Relaxed crystal structures

LiNO3·3H2O (Cmcm), relaxed in r2SCAN+D4:
{"group": "Cmcm", "cell": {"a": 6.571, "b": 12.547, "c": 5.96}, "sites": [["Li", "4a", 0, 0, 0], ["N", "4c", 0, 0.2174, 0.25], ["H", "8f", 0, 0.307, 0.6203], ["H", "8g", 0.1888, 0.5407, 0.25], ["H", "8g", 0.2065, 0.4173, 0.25], ["O", "4c", 0, 0.3183, 0.25], ["O", "4c", 0, 0.6461, 0.25], ["O", "8f", 0, 0.1696, 0.0669], ["O", "8g", 0.2133, 0.9821, 0.25]]}

LiOH (Ama2), relaxed in r2SCAN+D4:
{"group": "Ama2", "cell": {"a": 5.046, "b": 4.261, "c": 4.236}, "sites": [["Li", "4a", 0, 0, 0], ["O", "4b", 0.25, 0.2254, 0.2789], ["H", "4b", 0.25, 0.0624, 0.4385]]}

LiOH·H2O (Cm), relaxed in r2SCAN+D4:
{"group": "Im", "cell": {"a": 3.11, "b": 3.4, "c": 9.488, "beta": 84.7}, "sites": [["Li", "2a", 0, 0, 0], ["O", "2a", 0.464, 0, 0.1364], ["H", "4b", 0.483, 0.2077, 0.2059], ["O", "2a", 0.5769, 0, 0.4097], ["H", "2a", 0.8885, 0, 0.3928]]}

LiOH·3H2O (P1), relaxed in r2SCAN+D4:
{"group": "P1", "cell": {"a": 3.122, "b": 3.333, "c": 7.827, "alpha": 94.28, "beta": 94.11, "gamma": 93.29}, "sites": [["Li", "1a", 0, 0, 0], ["O", "1a", 0.54, 0.0305, 0.1643], ["H", "1a", 0.6972, 0.2403, 0.2431], ["H", "1a", 0.4121, 0.8446, 0.2405], ["O", "1a", 0.0803, 0.5694, 0.3857], ["H", "1a", 0.2474, 0.4071, 0.4621], ["H", "1a", 0.9281, 0.748, 0.4624], ["O", "1a", 0.6318, 0.1108, 0.6084], ["H", "1a", 0.8084, 0.2686, 0.7111], ["H", "1a", 0.4417, 0.9303, 0.663], ["O", "1a", 0.0282, 0.4838, 0.8778], ["H", "1a", 0.3327, 0.4868, 0.8633]]}

LiOH·H2O (Cm), relaxed in r2SCAN+D4:
{"group": "Cm", "cell": {"a": 6.169, "b": 3.447, "c": 4.564, "beta": 112.28}, "sites": [["Li", "2a", 0, 0, 0], ["O", "2a", 0.6367, 0, 0.9321], ["H", "2a", 0.7449, 0, 0.1514], ["O", "2a", 0.0761, 0, 0.4565], ["H", "4b", 0.1107, 0.2174, 0.6072]]}

LiOH·3H2O (P1), relaxed in r2SCAN+D4:
{"group": "P1", "cell": {"a": 3.188, "b": 3.41, "c": 7.641, "alpha": 89.92, "beta": 98.83, "gamma": 91.58}, "sites": [["Li", "1a", 0, 0, 0], ["O", "1a", 0.5658, -0.0026, 0.1626], ["H", "1a", 0.719, 0.1943, 0.2434], ["H", "1a", 0.4696, 0.7977, 0.241], ["O", "1a", 0.1445, 0.4981, 0.3804], ["H", "1a", 0.3048, 0.3144, 0.4611], ["H", "1a", 0.0422, 0.6883, 0.4587], ["O", "1a", 0.7257, -0.0053, 0.6067], ["H", "1a", 0.8456, 0.2093, 0.6887], ["H", "1a", 0.7745, 0.7766, 0.6926], ["O", "1a", 0.9995, 0.4985, 0.8729], ["H", "1a", 0.2961, 0.5127, 0.8593]]}

LiOH·2H2O (P4mm), relaxed in r2SCAN+D4:
{"group": "P4mm", "cell": {"a": 4.265, "c": 4.087}, "sites": [["Li", "1a", 0, 0, 0], ["O", "2c", 0.5, 0, 0.0995], ["H", "4f", 0.1831, 0.5, 0.2541], ["O", "1b", 0.5, 0.5, 0.4504], ["H", "1b", 0.5, 0.5, 0.6851]]}

LiOH·3H2O (P63), relaxed in r2SCAN+D4:
{"group": "P6_3", "cell": {"a": 6.274, "c": 4.94}, "sites": [["Li", "2a", 0, 0, 0], ["O", "6c", 0.3029, 0.0799, 0.2537], ["H", "6c", 0.4297, 0.1715, 0.3899], ["H", "6c", 0.3228, 0.9372, 0.213], ["O", "2b", "1/3", "2/3", 0.1381], ["H", "2b", "1/3", "2/3", 0.3338]]}

LiOH·3H2O (Cc), relaxed in r2SCAN+D4:
{"group": "Cc", "cell": {"a": 11.766, "b": 5.906, "c": 8.736, "beta": 140.07}, "sites": [["Li", "4a", 0, 0.1054, 0], ["O", "4a", 0.9455, 0.2888, 0.1205], ["H", "4a", 0.0683, 0.3161, 0.2706], ["O", "4a", 0.8235, 0.9114, 0.727], ["H", "4a", 0.8755, 0.8312, 0.6846], ["H", "4a", 0.7792, 0.7882, 0.7471], ["O", "4a", 0.2064, 0.9295, 0.2857], ["H", "4a", 0.3077, 0.0312, 0.4229], ["H", "4a", 0.1622, 0.857, 0.3336], ["O", "4a", 0.0737, 0.2971, 0.903], ["H", "4a", -0.0143, 0.3966, 0.7668], ["H", "4a", 0.1698, 0.4063, 0.031]]}

LiOH·3H2O (Pm), relaxed in r2SCAN+D4:
{"group": "Pm", "cell": {"a": 5.926, "b": 4.457, "c": 3.008, "beta": 100.91}, "sites": [["Li", "1a", 0, 0, 0], ["O", "1a", 0.7572, 0, 0.4037], ["H", "2c", 0.6582, 0.1774, 0.4158], ["O", "1b", 0.0315, 0.5, 0.0732], ["H", "1b", 0.1981, 0.5, 0.1962], ["H", "1b", 0.9659, 0.5, 0.345], ["O", "1b", 0.4958, 0.5, 0.4913], ["H", "1b", 0.5447, 0.5, 0.8174], ["O", "1a", 0.2464, 0, 0.6212], ["H", "2c", 0.342, 0.1756, 0.5835]]}

LiOH·3H2O (P21/m), relaxed in r2SCAN+D4:
{"group": "P2_1/m", "cell": {"a": 6.048, "b": 8.821, "c": 3.015, "beta": 100.72}, "sites": [["Li", "2a", 0, 0, 0], ["O", "4f", 0.2403, 0.9791, 0.5947], ["H", "4f", 0.3326, 0.0694, 0.5781], ["H", "4f", 0.3413, 0.8924, 0.5613], ["O", "2e", 0.0515, 0.25, 0.0768], ["H", "2e", 0.2131, 0.25, 0.2246], ["H", "2e", 0.977, 0.25, 0.3346], ["O", "2e", 0.4813, 0.25, 0.5123], ["H", "2e", 0.5114, 0.25, 0.8389]]}
